Relaxed structures: R-3m BaNiF6(10-10) on P21 HfZrO4(001) [ferroelectric hafnia (100)]

1 cell of BaNiF6(10-10) on 2 of HfZrO4(001), with [1-210] along [110]; the film is strained by +3.3% and −1.5% in the plane and −0.1% along its normal. The learned potential PET-MAD placed the film on the substrate, for up to three pairs of terminations. DFT then relaxed up to 6 Å on each side of the interface, with the rest of the substrate held and the rest of the film rigid, and the same atoms of each slab alone.

The strained slab of R-3m BaNiF6(10-10) alone (9 Ba, 54 F and 9 Ni atoms), relaxed in r2SCAN+rVV10:
72
Lattice="5.0394 5.0603 0 -5.0394 5.0603 0 0 0 33.6" pbc="T T F"
F 2.615 7.39 7.003
F -0.009 1.667 7.625
F 3.317 5.033 7.793
Ni -1.594 1.623 8.389
Ba 0.88 9.233 8.538
F -1.442 3.314 9.014
F 1.893 3.049 9.133
F 1.818 6.6 9.166
F -0.738 7.463 9.63
F -2.463 5.755 9.766
F -0.778 0.94 9.853
Ba 0.252 4.823 10.504
Ni -2.301 7.375 10.481
F 2.923 3.94 11.174
F 1.062 8.992 11.207
F 1.179 2.217 11.318
F -1.577 3.326 11.884
F -1.453 6.61 11.861
F 1.756 6.625 11.934
Ba -0.663 0.686 12.597
Ni 1.853 8.257 12.624
F -3.103 4.832 13.327
F 0.241 4.779 13.283
F 0.24 8.12 13.34
F 0.94 2.41 13.999
F -2.4 2.462 14.042
F 2.637 4.18 13.982
Ni 1.02 4.043 14.708
Ba -1.503 6.573 14.708
F -0.599 3.903 15.431
F 4.441 5.622 15.374
F 1.097 5.676 15.418
F 1.8 3.306 16.133
F -3.242 5.024 16.074
F 0.1 8.313 16.09
Ba -2.343 2.356 16.799
Ni -4.86 4.886 16.799
F 0.257 1.459 17.509
F 3.6 4.746 17.522
F -1.438 6.466 17.465
F -4.079 4.149 18.224
F -0.74 4.096 18.182
F 0.958 5.867 18.165
Ba 1.857 3.199 18.89
Ni -0.66 5.729 18.89
F -2.279 5.589 19.613
F 2.761 7.309 19.557
F -0.583 7.362 19.6
F 0.118 1.65 20.256
F 3.46 4.94 20.273
F 0.12 4.992 20.315
Ni -1.495 1.512 20.98
Ba 1.025 9.083 20.984
F -1.397 3.142 21.693
F 1.847 3.18 21.74
F 1.935 6.447 21.729
F -0.791 7.579 22.345
F -0.701 0.763 22.392
F -2.546 5.842 22.404
Ba 0.104 4.957 23.094
Ni -2.378 7.454 23.132
F 1.198 8.861 23.782
F 1.08 2.296 23.945
F 2.801 4 23.886
F -1.431 3.221 24.548
F -1.573 6.688 24.498
F 1.819 6.478 24.598
Ba -0.523 0.538 25.066
Ni 1.956 8.152 25.266
F -2.987 4.727 25.914
F 0.345 8.07 25.971
F -2.305 2.359 26.669

The interface (9 Ba, 54 F, 16 Hf, 9 Ni, 64 O and 16 Zr atoms), relaxed in r2SCAN+rVV10:
168
Lattice="5.0394 5.0603 0 -5.0394 5.0603 0 0 0 56" pbc="T T F"
O 0.007 1.216 7.593
O 0.007 6.276 7.593
O -2.554 3.902 7.783
O 2.485 3.902 7.783
Hf 1.207 2.496 8.522
Hf 1.207 7.556 8.522
Hf -1.23 5.092 8.704
Hf 3.81 5.092 8.704
O -2.33 6.633 9.389
O 2.71 6.633 9.389
O 0.101 3.769 9.63
O 0.101 8.83 9.63
O 0.096 1.246 10.176
O 0.096 6.306 10.176
O -2.263 4.206 10.518
O 2.776 4.206 10.518
Zr -1.208 2.51 11.133
Zr -1.208 7.57 11.133
Zr -3.85 5.065 11.424
Zr 1.189 5.065 11.424
O -2.867 6.83 12.014
O 2.172 6.829 12.014
O -0.178 3.786 12.447
O -0.178 8.846 12.447
O -0.197 1.26 12.752
O -0.196 6.321 12.752
O -2.868 4.335 13.23
O 2.172 4.335 13.23
Hf 1.163 2.516 13.752
Hf 1.163 7.576 13.752
Hf -1.169 5.046 14.088
Hf 3.87 5.046 14.088
O -2.179 6.865 14.61
O 2.861 6.865 14.61
O 0.201 3.782 15.135
O 0.201 8.843 15.135
O 0.192 1.254 15.305
O 0.192 6.314 15.305
O -2.145 4.362 15.848
O 2.894 4.362 15.848
Zr -1.181 2.51 16.378
Zr -1.181 7.57 16.378
Zr -3.864 5.04 16.708
Zr 1.175 5.04 16.708
O -2.9 6.892 17.239
O 2.14 6.892 17.239
O -0.198 3.784 17.782
O -0.198 8.844 17.782
O -0.207 1.252 17.951
O -0.206 6.313 17.951
O -2.866 4.335 18.477
O 2.173 4.335 18.477
Hf 1.164 2.516 18.999
Hf 1.164 7.576 18.999
Hf -1.168 5.046 19.334
Hf 3.871 5.046 19.334
O -2.177 6.865 19.856
O 2.862 6.865 19.856
O 0.202 3.782 20.382
O 0.202 8.843 20.382
O 0.193 1.254 20.552
O 0.193 6.314 20.552
O -2.144 4.362 21.094
O 2.895 4.362 21.094
Zr -1.18 2.51 21.625
Zr -1.18 7.57 21.625
Zr -3.863 5.04 21.955
Zr 1.176 5.04 21.955
O -2.899 6.892 22.486
O 2.141 6.892 22.486
O -0.189 3.792 22.982
O -0.186 8.848 22.98
O -0.221 1.249 23.225
O -0.192 6.323 23.272
O -2.845 4.308 23.702
O 2.196 4.301 23.715
Hf 1.175 2.523 24.24
Hf 1.164 7.61 24.28
Hf 3.852 5.039 24.576
Hf -1.231 5.097 24.619
O 2.746 6.734 25.24
O -2.253 6.808 25.181
O 0.177 3.829 25.533
O 0.125 8.867 25.527
O 0.181 1.285 25.811
O 0.142 6.369 25.989
O -2.275 4.188 26.287
O 2.827 4.248 26.419
Zr -1.118 2.57 26.874
Zr -1.068 7.739 27.087
Zr 1.172 5.075 27.152
Zr -3.778 5.214 27.194
O -2.384 6.517 27.938
O -0.219 3.975 28.012
O 2.404 6.715 28.013
O 0.177 8.917 28.146
F -0.012 1.483 28.346
F 0.256 6.305 28.977
F 2.041 4.6 29.219
Ni 1.925 6.342 29.734
F 1.888 8.045 30.235
Ba -0.256 3.616 30.459
F 3.534 6.215 30.485
F -1.613 7.461 30.775
F 1.075 1.517 31.22
F 1.162 5.802 31.327
F -2.094 5.096 31.596
Ba 0.078 9.22 32.04
Ni -2.451 6.73 32.146
F 2.172 3.336 32.651
F -0.79 3.204 32.911
F -0.928 6.829 33.049
F -3.306 5.988 33.53
F 1.819 7.688 33.515
F 3.521 5.902 33.556
Ni -1.62 2.472 34.288
Ba 0.903 5.087 34.309
F -0.017 9.115 34.945
F -0.016 2.335 35.001
F -1.712 4.108 34.989
F 2.627 3.456 35.644
F -0.715 6.746 35.661
F 2.624 6.798 35.703
Ba -3.312 5.848 36.37
Ni -0.795 8.379 36.37
F 0.823 4.898 37.036
F 4.167 4.952 37.08
F 0.824 8.239 37.093
F -1.573 4.3 37.735
F 0.125 2.529 37.752
F -1.575 7.642 37.794
Ni 0.045 4.162 38.461
Ba 2.567 6.692 38.461
F -3.376 5.742 39.127
F 1.664 4.022 39.184
F -0.032 5.795 39.171
F 4.306 5.143 39.826
F 0.965 8.433 39.843
F -0.735 3.425 39.886
Ni -4.154 5.005 40.552
Ba -1.632 7.535 40.552
F 2.503 6.585 41.218
F 0.808 1.578 41.262
F -2.535 4.865 41.275
F 1.805 4.216 41.934
F 0.107 5.986 41.918
F 0.105 9.329 41.977
Ba -0.8 3.298 42.646
Ni 1.72 5.848 42.642
F 3.329 5.722 43.391
F -1.622 7.517 43.402
F 1.621 7.478 43.354
F 1.016 1.794 44.007
F -2.269 5.118 44.066
F 0.925 5.099 44.054
Ni -2.437 6.73 44.794
Ba 0.121 9.293 44.756
F -0.974 3.077 45.444
F 2.463 3.276 45.547
F -0.855 6.633 45.606
F -3.241 5.964 46.159
F 1.656 7.557 46.209
F 3.445 5.754 46.259
Ba 0.748 4.874 46.728
Ni -1.731 2.368 46.928
F -0.12 2.285 47.632
F -1.827 4.003 47.576
F 2.529 6.695 48.33
